Relaxed structures: amorphous SiO2/HfO2 with an oxide layer of 75% Nd and 25% Ta

Each slab has the added oxide between SiO2 below and HfO2 above. Learned potentials melted, quenched and relaxed it. DFT then relaxed only its middle, for up to 12 steps.

A slab (Hf24Nd6O110Si24Ta2), relaxed in r2SCAN:
166
Lattice="10.5 0 0 0 10.5 0 0 0 30" pbc="T T F"
O 3.967 4.629 5.452
O 3.258 1.998 5.688
O 1.226 3.705 5.744
O 4.621 7.228 5.785
Si 2.859 3.557 6.047
O 6.643 5.344 6.115
Si 5.016 5.669 6.199
O 6.356 9.007 6.45
O 9.648 1.973 6.516
O 9.304 4.615 6.495
O 3.869 9.921 6.504
O 8.404 7.239 6.553
Si 10.417 3.417 6.726
Si 4.815 8.59 6.719
O 8.76 9.915 6.677
Si 3.644 0.997 6.934
Si 8.084 5.656 6.88
Si 7.81 8.662 7.082
Si 8.967 0.831 7.465
O 5.014 1.647 7.523
O 2.965 3.715 7.659
O 4.716 5.544 7.777
O 7.546 1.38 8.023
O 2.458 1.23 8.077
O 0.539 3.223 8.245
O 4.599 8.04 8.249
O 2.336 6.853 8.433
O 8.011 5.58 8.509
Si 2.073 2.758 8.611
Si 6.07 1.26 8.67
Si 3.93 6.607 8.675
O 7.625 8.585 8.715
O 9.85 0.458 8.759
O 5.637 10.237 9.039
O 10.43 6.488 9.233
O 0.984 8.976 9.324
Si 1.257 7.394 9.487
Si 8.994 6.019 9.695
Si 6.644 9.216 9.824
O 5.976 2.175 9.994
Si 0.172 10.237 9.964
O 2.527 3.134 10.093
O 3.988 6.22 10.225
O 0.904 0.984 10.714
O 6.172 7.981 10.72
O 7.455 10.169 10.853
O 1.606 6.974 10.975
O 8.668 5.864 11.178
O 9.966 9.459 11.225
Si 5.922 2.544 11.576
Si 2.952 3.333 11.629
Si 3.035 6.592 11.655
O 3.868 8.054 11.828
O 6.468 3.987 11.932
O 3.233 4.875 12.043
Si 0.469 1.78 12.116
O 4.329 2.558 12.054
O 9.662 2.658 12.067
Si 5.417 7.99 12.168
Si 7.163 10.37 12.435
O 6.619 1.381 12.521
O 1.793 2.652 12.533
Si 10.039 9.643 12.835
O 6.001 9.335 12.97
Nd 8.544 4.466 13.067
O 0.291 0.544 13.23
O 5.755 6.785 13.162
O 2.441 6.761 13.257
O 8.474 9.88 13.291
O 0.262 8.422 13.616
Nd 4.973 4.727 13.845
Si 1.814 7.977 14.111
O 2.738 9.255 14.277
O 6.796 3.458 14.446
O 0.072 4.46 14.427
O 8.012 6.07 14.756
O 2.85 4.485 14.916
Si 1.346 3.835 15.187
Nd 6.573 7.853 15.325
O 1.355 2.255 15.527
O 1.545 7.132 15.555
O 7.701 0.947 15.669
O 4.617 6.243 15.751
Nd 3.232 0.216 15.874
Ta 6.931 2.56 16.069
Nd 9.737 6.179 16.131
Nd 10.033 0.892 16.16
Ta 2.927 5.983 16.411
O 4.916 9.203 16.402
O 5.038 2.84 16.462
O 8.478 8.326 16.459
O 1.241 9.893 16.504
O 8.464 3.541 16.581
O 1.26 4.664 16.659
O 2.84 7.37 17.924
O 3.322 4.9 18.006
O 6.771 2.254 18.235
O 10.222 2.28 18.209
O 6.529 7.5 18.182
O 10.246 7.541 18.22
O 3.174 10.034 18.238
O 9.912 10.144 18.187
O 3.009 2.353 18.306
O 6.593 4.752 18.265
O 9.996 4.882 18.339
Hf 1.285 9.014 18.328
O 6.719 10.059 18.262
Hf 8.333 8.812 18.428
Hf 5.009 8.991 18.401
Hf 4.898 3.54 18.48
Hf 1.327 3.612 18.555
Hf 8.353 3.714 18.676
Hf 6.684 0.927 19.813
Hf 3.117 0.967 19.789
Hf 10.073 0.971 19.824
Hf 6.535 6.208 19.76
Hf 3.124 6.319 19.774
Hf 10.13 6.299 19.819
O 1.45 5.109 19.893
O 1.323 10.38 19.873
O 4.791 5.102 19.985
O 4.904 10.403 19.969
O 8.301 5.17 20.11
O 4.757 7.669 20.122
O 8.379 10.353 20.116
O 4.896 2.4 20.169
O 8.417 2.404 20.244
O 8.388 7.648 20.151
O 1.423 7.665 20.208
O 1.319 2.409 20.262
O 3.116 1.278 21.897
O 6.612 1.28 21.896
O 10.111 1.278 21.893
O 3.115 6.528 21.896
O 6.609 6.529 21.898
O 10.114 6.527 21.893
O 3.116 3.805 22.088
O 6.61 3.806 22.09
O 10.115 3.803 22.088
O 3.116 9.055 22.089
O 6.612 9.056 22.087
O 10.113 9.055 22.088
Hf 1.366 2.689 22.376
Hf 4.863 2.688 22.38
Hf 8.362 2.689 22.377
Hf 1.364 7.94 22.375
Hf 4.864 7.938 22.378
Hf 8.363 7.94 22.377
Hf 3.116 0.024 23.48
Hf 6.614 0.025 23.48
Hf 10.114 0.027 23.477
Hf 3.115 5.275 23.479
Hf 6.612 5.274 23.481
Hf 10.115 5.275 23.476
O 1.36 1.32 23.85
O 1.361 6.569 23.846
O 8.365 6.566 23.847
O 4.867 1.319 23.856
O 8.366 1.319 23.852
O 1.367 4.127 23.903
O 4.862 4.124 23.911
O 8.363 4.125 23.903
O 4.863 6.568 23.854
O 1.366 9.379 23.901
O 4.864 9.376 23.907
O 8.363 9.377 23.903

A slab (Hf24Nd6O110Si24Ta2), relaxed in r2SCAN:
166
Lattice="10.5 0 0 0 10.5 0 0 0 30" pbc="T T F"
O 2.502 4.258 5.301
O 5.231 5.897 5.523
O 10.445 3.09 5.719
Si 3.899 4.96 5.95
O 7.493 2.953 6.144
O 7.966 6.501 6.179
Si 1.437 3.488 6.314
O 4.702 3.563 6.278
Si 9.06 3.06 6.659
Si 6.396 6.218 6.667
O 0.376 6.528 6.692
O 3.147 6.063 6.923
O 2.119 2.193 6.978
Si 6.14 3.351 7.027
Si 9.309 6.097 7.062
O 9.16 4.525 7.304
O 5.918 7.503 7.522
O 6.425 4.864 7.604
Si 1.668 5.991 7.613
O 9.197 1.808 7.693
O 1.319 4.409 7.673
O 5.834 2.175 8.097
O 3.481 0.656 8.342
O 5.696 10.062 8.261
Si 2.323 1.757 8.53
O 9.209 6.753 8.511
Si 6.169 8.598 8.682
Si 5.029 0.92 8.761
O 7.749 8.847 8.873
O 0.892 1.212 9.052
O 1.892 6.64 9.093
Si 9.854 1.72 9.175
O 2.936 2.857 9.523
Si 8.899 7.896 9.553
O 10.19 8.847 9.82
O 9.958 3.22 9.851
O 5.268 8.164 10.005
O 9.163 0.719 10.235
O 5.275 1.123 10.345
Si 2.078 6.213 10.619
O 3.167 5.047 10.841
Si 9.995 10.008 10.934
Si 2.892 3.479 11.014
O 0.617 5.534 10.993
O 8.548 7.209 10.992
Si 0.026 4.003 11.176
O 2.831 7.5 11.259
Si 4.368 8.072 11.381
O 1.407 3.204 11.643
O 0.907 10.461 11.577
Si 5.468 2.008 11.667
O 6.844 2.857 11.653
O 4.126 2.919 11.878
O 4.122 9.542 12.026
O 9.256 4.029 12.184
O 9.145 9.389 12.178
O 5.198 7.146 12.412
Si 8.951 7.785 12.48
Si 7.722 3.788 12.688
O 6.88 5.187 12.736
O 5.447 1.097 12.999
O 10.247 7.104 13.166
Ta 1.133 0.382 13.411
Si 6.372 6.608 13.367
O 7.656 7.619 13.436
Si 4.465 10.341 13.403
O 0.131 1.796 13.728
O 3.005 0.496 13.958
O 7.673 3.183 14.18
O 5.221 9.488 14.474
O 0.329 9.64 14.484
Si 0.465 6.743 14.636
O 3.216 4.395 14.838
O 0.466 5.049 14.751
O 5.926 6.316 14.889
O 1.981 7.18 14.877
Nd 5.399 3.785 15.156
Si 1.78 4.344 15.554
Nd 9.506 2.827 15.705
O 9.947 7.483 15.711
O 9.075 0.517 15.907
O 1.359 2.8 15.915
O 5.058 1.714 16.084
Nd 6.516 10.381 16.128
Ta 10.052 9.425 16.319
Nd 3.543 6.834 16.533
Nd 2.952 1.226 16.67
Nd 7.354 6.545 16.809
O 8.338 4.444 16.864
O 1.349 9.688 16.919
O 5.122 5.015 16.998
O 1.802 5.118 16.972
O 5.041 8.807 17.031
O 8.282 8.859 17.003
O 3.167 2.748 18.527
O 10.188 2.806 18.544
O 6.663 0.043 18.587
O 10.078 0.033 18.566
O 3.227 0.063 18.664
O 6.706 2.865 18.749
O 3.098 7.983 18.696
O 10.222 8.098 18.74
O 10.213 5.341 18.767
O 6.842 5.397 18.783
O 6.758 7.969 18.849
Hf 1.474 4.286 18.943
O 3.292 5.311 18.882
Hf 8.525 4.155 18.988
Hf 5.065 4.253 18.973
Hf 4.944 9.3 19.003
Hf 1.417 9.382 19.046
Hf 8.406 9.361 19.107
Hf 6.66 1.511 20.221
Hf 10.166 1.539 20.158
Hf 3.212 1.553 20.23
Hf 3.232 6.727 20.33
Hf 10.233 6.737 20.279
O 1.409 0.414 20.373
O 4.948 0.392 20.427
Hf 6.781 6.692 20.383
O 8.411 0.401 20.45
O 1.469 5.636 20.506
O 5.049 5.612 20.531
O 1.46 2.935 20.613
O 8.518 5.604 20.562
O 4.886 2.917 20.658
O 8.521 2.901 20.671
O 4.909 8.146 20.705
O 1.476 8.17 20.728
O 8.495 8.158 20.751
O 3.206 1.778 22.387
O 6.708 1.781 22.385
O 10.209 1.778 22.386
O 3.207 7.029 22.389
O 6.711 7.03 22.388
O 10.21 7.029 22.388
O 3.213 4.305 22.582
O 6.714 4.307 22.58
O 10.214 4.306 22.583
O 3.212 9.554 22.582
O 6.713 9.556 22.58
O 10.213 9.555 22.582
Hf 1.462 3.19 22.872
Hf 4.963 3.192 22.87
Hf 8.463 3.192 22.87
Hf 1.462 8.441 22.874
Hf 4.962 8.442 22.872
Hf 8.462 8.442 22.872
Hf 3.213 0.528 23.971
Hf 6.713 0.528 23.969
Hf 10.213 0.527 23.97
Hf 3.215 5.775 23.973
Hf 6.714 5.777 23.972
Hf 10.215 5.777 23.973
O 1.459 1.82 24.345
O 4.96 1.822 24.341
O 8.46 1.822 24.342
O 1.46 7.07 24.348
O 4.96 7.071 24.344
O 8.462 7.071 24.346
O 1.465 4.629 24.397
O 4.965 4.63 24.396
O 8.464 4.63 24.396
O 1.463 9.879 24.396
O 4.964 9.88 24.395
O 8.463 9.88 24.396

A slab (Hf24Nd6O110Si24Ta2), relaxed in r2SCAN:
166
Lattice="10.5 0 0 0 10.5 0 0 0 29" pbc="T T F"
O 4.016 4.548 5.144
O 9.2 5.596 5.215
O 5.059 8.904 5.224
O 6.581 5.103 5.349
O 1.372 5.433 5.263
O 3.246 7.139 5.323
O 7.426 7.683 5.389
O 5.934 2.507 5.507
O 7.062 10.428 5.461
O 8.515 2.015 5.61
O 2.529 9.743 5.601
Si 2.9 5.617 5.731
O 0.161 3.307 5.783
Si 5.436 4.038 5.815
Si 7.759 6.128 5.798
O 0.315 0.647 5.913
Si 0.003 4.905 5.936
Si 3.629 8.592 5.895
Si 6.535 8.962 5.89
Si 7.073 1.446 6.041
Si 9.963 1.967 6.313
Si 1.467 10.311 6.686
O 5.168 4.098 7.43
O 2.956 5.472 7.356
O 7.894 6.068 7.409
O 0.84 8.974 7.405
O 10.377 5.223 7.535
O 3.792 8.636 7.531
O 6.391 8.9 7.529
O 7.075 1.338 7.659
O 2.117 0.875 7.76
O 9.82 1.981 7.933
O 5.305 6.587 7.89
O 4.625 1.343 8.239
Si 4.356 5.309 8.154
Si 5.158 8.145 8.272
Si 9.157 5.873 8.388
O 9.564 7.42 8.798
Si 0.026 8.739 8.826
Si 3.169 1.261 8.876
Si 6.098 1.671 8.89
O 2.796 2.779 9.188
O 9.787 10.172 9.214
Si 9.9 1.305 9.416
O 6.544 3.137 9.513
O 8.717 4.778 9.496
O 3.931 5.081 9.698
O 4.98 8.515 9.82
O 3.224 0.127 10.038
O 1.052 8.394 10.017
O 6.341 0.584 10.06
Si 7.938 3.563 10.246
O 8.717 2.083 10.263
Si 3.283 3.748 10.384
O 0.638 1.575 10.466
Si 4.054 9.453 10.777
O 1.866 3.85 11.212
O 4.338 3.039 11.31
Si 1.548 8.017 11.489
O 3.052 8.545 11.622
Si 6.372 0.29 11.651
O 1.713 6.429 11.738
Si 1.063 2.531 11.757
O 7.895 3.986 11.817
O 9.266 6.402 11.897
O 4.968 10.055 11.955
O 7.714 10.018 12.089
O 10.26 3.193 12.463
O 6.274 1.608 12.59
O 0.654 8.729 12.634
O 1.874 1.619 12.87
Nd 8.449 1.816 13.134
Ta 9.22 4.971 13.068
Nd 8.895 8.313 13.086
Si 1.932 5.742 13.174
Nd 4.158 2.335 13.357
O 2.921 4.508 13.551
O 5.39 7.528 13.598
O 0.474 5.45 13.821
O 2.719 6.934 14.085
O 9.617 0.055 14.17
O 8.211 6.301 14.184
Si 4.014 7.979 14.308
O 3.55 9.491 14.38
O 8.504 3.674 14.477
Nd 1.454 10.206 14.456
O 5.727 4.857 14.946
Hf 6.472 6.618 15.078
O 7.5 1.072 15.382
O 7.675 8.695 15.588
O 3.86 2.705 15.738
Nd 3.555 5.104 15.657
O 4.412 7.454 15.864
O 0.047 8.965 15.863
Ta 8.773 10.254 15.861
Nd 7.459 3.18 16.478
O 9.53 1.337 17.083
O 6.442 6.383 17.133
O 2.112 6.851 17.371
O 2.247 9.401 17.438
O 1.958 1.566 17.512
O 5.424 3.908 17.542
O 2.104 4.136 17.469
O 9.344 4.096 17.489
O 9.206 6.922 17.549
Hf 3.699 2.767 17.726
Hf 0.423 8.068 17.701
Hf 3.812 8.133 17.74
O 5.672 9.117 17.682
O 8.973 9.449 17.711
Hf 0.362 2.784 17.909
Hf 7.479 7.96 17.93
O 7.253 1.241 18.624
O 4.089 1.188 18.85
O 4.076 6.513 18.915
Hf 2.096 0.165 19.013
Hf 5.811 5.251 19.016
Hf 9.176 5.439 19.034
Hf 2.156 5.49 19.048
Hf 5.727 0.033 19.115
Hf 9.036 0.358 19.107
O 0.46 6.57 19.271
O 0.275 1.405 19.396
O 7.412 6.625 19.42
O 0.461 9.332 19.39
O 3.801 4.023 19.512
O 0.461 4.056 19.518
O 7.456 4.097 19.489
O 3.808 9.275 19.525
O 7.431 9.339 19.604
O 2.156 5.211 21.166
O 5.658 5.213 21.166
O 9.156 5.211 21.165
O 2.155 10.464 21.178
O 5.658 10.463 21.176
O 9.154 10.463 21.181
O 2.156 2.683 21.365
O 5.653 2.684 21.366
O 9.154 2.684 21.367
O 2.156 7.938 21.37
O 5.655 7.936 21.369
O 9.156 7.936 21.371
Hf 0.406 3.798 21.647
Hf 3.905 3.797 21.649
Hf 7.404 3.799 21.648
Hf 3.906 9.049 21.66
Hf 0.406 9.051 21.663
Hf 7.405 9.05 21.661
Hf 2.155 1.214 22.76
Hf 5.655 1.212 22.759
Hf 9.154 1.216 22.761
Hf 2.155 6.459 22.752
Hf 5.655 6.459 22.752
Hf 9.155 6.458 22.752
O 0.405 5.163 23.122
O 3.906 5.163 23.123
O 7.408 5.164 23.122
O 0.406 10.418 23.137
O 3.909 10.415 23.134
O 7.403 10.417 23.137
O 0.405 2.36 23.177
O 3.903 2.357 23.18
O 7.403 2.359 23.178
O 0.405 7.604 23.181
O 3.904 7.603 23.182
O 7.403 7.604 23.181

A slab (Hf24Nd6O110Si24Ta2), relaxed in r2SCAN:
166
Lattice="10.5 0 0 0 10.5 0 0 0 30" pbc="T T F"
O 6.726 3.791 5.385
O 4.233 2.712 5.454
O 1.91 1.123 5.844
O 9.252 4.657 5.881
O 4.84 5.424 6.048
Si 5.255 3.833 6.07
O 0.233 6.815 6.198
O 0.331 9.541 6.22
Si 3.357 1.663 6.371
Si 7.985 3.82 6.412
O 4.16 0.255 6.598
O 8.288 2.269 6.731
O 8.543 8.26 6.673
Si 10.364 5.351 6.836
Si 10.164 8.204 6.833
Si 1.011 0.326 6.945
O 1.026 4.237 6.979
O 6.202 9.382 7.072
O 4.175 7.852 7.204
Si 4.406 6.244 7.414
Si 4.647 9.438 7.452
O 10.489 1.35 7.651
O 2.946 2.609 7.652
O 5.408 3.419 7.666
Si 7.622 9.087 7.726
O 7.623 4.59 7.803
O 3.037 5.492 7.805
Si 8.918 1.454 7.969
Si 2.288 4.052 7.98
O 8.337 10.475 8.063
O 1.908 10.267 8.17
O 9.9 5.67 8.368
O 10.433 8.205 8.447
O 5.475 5.844 8.623
Si 6.268 4.406 8.656
O 4.267 9.809 8.993
O 7.386 8.302 9.111
O 8.599 2.178 9.367
Si 10.288 6.881 9.374
O 2.096 4.114 9.627
Si 2.753 10.087 9.561
O 6.533 3.67 10.075
O 1.143 6.53 10.062
O 2.5 0.885 10.505
O 9.149 6.967 10.498
O 2.445 8.79 10.46
Si 7.711 2.643 10.64
Si 7.971 8.044 10.555
Si 2.049 5.358 10.692
O 3.353 6.268 11.054
O 8.564 9.409 11.19
O 7.165 1.234 11.324
O 6.884 7.386 11.533
Si 3.011 7.792 11.64
O 8.487 3.445 11.777
Si 2.167 1.468 11.994
O 0.69 2.168 12.121
O 1.335 4.894 12.056
O 4.475 8.366 12.095
Si 7.808 0.005 12.156
O 3.456 2.399 12.415
Si 5.939 8.135 12.688
O 1.904 7.756 12.795
O 6.694 9.605 12.96
O 1.974 0.25 13.078
O 9.072 0.426 13.095
Nd 7.882 5.299 13.226
O 9.912 6.605 13.178
Si 0.561 5.447 13.363
Ta 9.806 2.324 13.496
Nd 0.059 8.853 13.602
O 9.984 4.233 13.706
O 6.149 7.039 13.825
Si 4.003 2.994 13.862
O 4.186 4.555 13.988
O 8.024 2.582 14.23
O 5.429 2.274 14.388
O 4.246 9.874 14.431
O 1.48 5.475 14.677
Ta 2.712 0.143 14.933
O 2.835 2.339 14.858
O 0.276 1.975 15.001
Si 6.755 2.935 15.2
O 6.768 4.566 15.183
O 1.453 9.338 15.346
Nd 4.923 6.132 15.583
O 9.614 7.935 15.675
Nd 5.851 10.47 16.03
Hf 1.526 3.483 16.114
O 6.404 8.177 16.348
Nd 1.177 6.987 16.402
O 3.413 7.735 16.484
O 3.472 0.6 16.643
O 6.84 2.146 16.59
O 10.407 4.484 16.582
O 2.921 4.81 16.787
O 8.016 10.252 16.879
Hf 8.198 8.183 17.088
O 7.915 6.192 17.694
O 1.89 2.525 17.892
Hf 9.183 4.727 18.147
O 4.966 6.158 18.113
Hf 8.864 0.855 18.298
O 9.734 2.646 18.306
O 10.419 6.388 18.284
Hf 3.941 8.077 18.317
O 5.054 9.947 18.253
O 10.187 9.877 18.274
O 4.562 2.807 18.47
Hf 3.458 1.004 18.625
Hf 3.614 4.679 18.677
O 2.54 9.475 18.86
O 2.599 6.693 18.996
O 7.448 4.057 19.25
O 7.542 8.545 19.164
O 7.287 1.058 19.533
Hf 0.779 2.712 19.728
Nd 6.624 6.294 19.675
Hf 6.072 2.789 19.844
O 2.05 4.359 19.897
Hf 0.927 6.206 19.944
Hf 6.212 9.802 19.904
Hf 0.829 9.85 19.862
O 2.034 1.148 20.042
O 10.049 4.58 20.187
O 4.829 1.001 20.343
O 10.026 1.009 20.316
O 4.992 8.116 20.266
O 4.954 4.525 20.354
O 0.064 8.03 20.421
O 0.837 2.795 21.998
O 6.087 2.797 21.998
O 0.835 6.285 22
O 6.086 6.287 22
O 0.833 9.786 21.996
O 6.083 9.791 21.994
O 3.56 2.788 22.198
O 8.808 2.789 22.192
O 3.557 6.285 22.199
O 8.808 6.288 22.196
O 3.555 9.783 22.192
O 8.806 9.789 22.186
Hf 4.669 1.035 22.48
Hf 9.921 1.039 22.478
Hf 4.674 4.537 22.486
Hf 9.924 4.538 22.482
Hf 4.669 8.035 22.482
Hf 9.92 8.038 22.479
Hf 2.085 2.785 23.585
Hf 7.335 2.787 23.582
Hf 2.084 6.283 23.587
Hf 7.335 6.288 23.585
Hf 2.083 9.781 23.583
Hf 7.335 9.787 23.578
O 0.787 1.039 23.952
O 3.228 1.03 24.005
O 6.038 1.041 23.951
O 8.48 1.035 24.003
O 0.79 4.538 23.96
O 3.233 4.533 24.012
O 6.041 4.541 23.961
O 8.483 4.536 24.006
O 0.787 8.035 23.955
O 3.228 8.035 24.01
O 6.039 8.042 23.953
O 8.48 8.041 24.004

A slab (Hf24Nd6O110Si24Ta2), relaxed in r2SCAN:
166
Lattice="10.5 0 0 0 10.5 0 0 0 30" pbc="T T F"
O 2.177 1.953 5.199
O 4.917 3.121 5.461
O 10.025 1.533 5.617
O 7.594 2.522 5.713
O 1.139 9.95 5.719
O 7.888 10.375 5.846
Si 1.027 1.058 5.977
Si 3.613 2.255 5.972
O 4.228 0.771 6.146
O 7.317 7.693 6.243
Si 8.544 1.323 6.261
Si 6.32 3.353 6.298
O 6.665 4.953 6.305
O 0.892 7.412 6.457
O 9.104 5.886 6.578
O 3.289 8.769 6.597
O 0.946 4.78 6.8
Si 1.653 8.799 6.766
Si 7.343 9.203 6.846
Si 7.544 6.204 6.885
Si 0.102 6.146 7.107
Si 4.272 9.977 7.115
O 5.803 9.532 7.238
O 3.107 3.1 7.272
O 1.308 1.248 7.582
O 6.145 2.661 7.776
Si 2.081 4.221 7.807
O 8.712 1.345 7.906
O 8.376 9.32 8.126
O 3.034 5.487 8.163
O 1.35 9.315 8.307
O 3.615 0.023 8.5
O 7.179 6.339 8.464
Si 2.012 0.276 8.694
O 10.498 6.438 8.687
Si 8.544 0.18 9.03
O 1.284 3.765 9.122
O 5.256 4.748 9.054
Si 5.538 3.192 9.195
Si 8.853 6.058 9.28
O 9.179 4.462 9.544
Si 3.937 5.582 9.501
O 4.194 2.417 9.644
O 4.287 7.148 9.711
O 7.124 0.393 9.824
O 9.679 0.268 10.182
O 2.126 0.822 10.221
Si 0.153 4.07 10.241
O 6.597 3.013 10.399
O 6.033 8.726 10.625
O 8.556 6.795 10.687
Si 3.517 1.515 10.793
O 3.4 5.024 10.89
O 0.21 2.602 10.97
Si 6.215 10.259 10.993
Si 5.038 7.54 11.077
O 4.738 0.458 11.231
Si 9.853 1.346 11.41
O 0.503 5.063 11.427
O 6.049 6.358 11.56
Si 7.315 3.118 11.802
O 8.46 2 11.873
Si 7.623 6.237 11.904
O 7.942 4.616 12.112
O 3.255 2.206 12.21
O 4.014 7.997 12.248
O 6.804 10.387 12.491
O 10.456 0.576 12.687
Nd 2.269 4.46 12.656
O 6.431 2.901 13.132
O 7.974 6.886 13.322
Nd 5.068 1.17 13.659
O 1.572 9.459 13.796
Ta 3.102 8.339 13.949
O 2.435 6.55 13.982
Nd 7.928 9.127 14.053
Si 0.567 0.217 14.152
O 5.435 5.365 14.308
O 4.672 9.442 14.409
O 3.343 3.264 14.646
Nd 7.675 4.455 14.586
O 1.379 1.357 14.927
O 9.757 10.308 15.062
O 6.983 0.415 15.282
O 0.973 4.394 15.268
O 8.781 2.754 15.536
Ta 4.481 4.441 15.511
O 9.608 7.207 15.812
O 3.002 8.233 15.865
O 5.893 3.292 16.065
Nd 1.3 6.535 16.106
Hf 1.584 2.874 16.221
O 7.231 8.342 16.156
Hf 8.534 1.071 16.345
O 7.404 5.762 16.527
O 3.691 5.756 16.645
Si 8.252 7.187 16.638
Nd 5.036 8.978 16.707
O 3.391 3.242 17.274
O 0.091 1.957 17.541
O 4.142 0.621 17.552
O 7.054 1.439 17.809
Hf 5.212 2.329 17.802
O 1.306 4.426 18.034
O 8.487 7.141 18.261
O 9.034 10.273 18.339
O 2.106 6.917 18.356
O 5.558 7.068 18.437
Hf 3.231 5.12 18.484
Hf 6.97 5.385 18.5
O 5.295 4.284 18.648
O 8.623 4.303 18.71
Hf 10.345 3.419 18.976
O 1.975 9.825 19.037
O 5.618 9.72 19.095
Hf 0.242 0.336 19.407
Hf 3.77 0.096 19.546
Hf 7.425 0.327 19.472
O 1.556 1.988 19.701
O 5.235 1.739 19.765
O 9.046 1.808 19.839
Hf 9.068 7.535 20.144
Hf 1.916 7.761 20.095
Hf 5.674 7.917 20.192
O 0.057 8.837 20.212
O 3.408 5.968 20.341
O 0.113 6.162 20.377
O 7.136 6.202 20.382
O 3.753 8.687 20.421
O 7.521 8.883 20.39
O 0.058 3.536 21.148
O 3.593 3.464 21.274
O 7.086 3.514 21.269
O 0.162 0.848 21.486
O 3.497 0.906 21.455
O 7.147 0.98 21.477
Hf 1.856 2.476 21.679
Hf 5.342 2.536 21.699
Hf 8.789 2.515 21.761
O 1.834 6.939 22.102
O 5.336 6.938 22.096
O 8.848 6.934 22.101
Hf 0.106 5.401 22.3
Hf 3.606 5.404 22.299
Hf 7.111 5.402 22.298
O 1.855 4.415 22.797
O 5.356 4.418 22.796
O 8.855 4.411 22.806
O 1.839 9.509 22.778
O 5.345 9.51 22.767
O 8.839 9.505 22.781
Hf 0.085 0.107 23.326
Hf 3.586 0.11 23.315
Hf 7.087 0.109 23.327
O 1.845 1.445 23.481
O 5.343 1.445 23.483
O 8.846 1.441 23.499
Hf 1.842 7.841 23.907
Hf 5.343 7.846 23.902
Hf 8.845 7.838 23.909
O 0.096 6.587 24.045
O 3.595 6.59 24.039
O 7.096 6.593 24.036
O 0.091 9.027 24.627
O 3.598 9.032 24.619
O 7.085 9.03 24.627
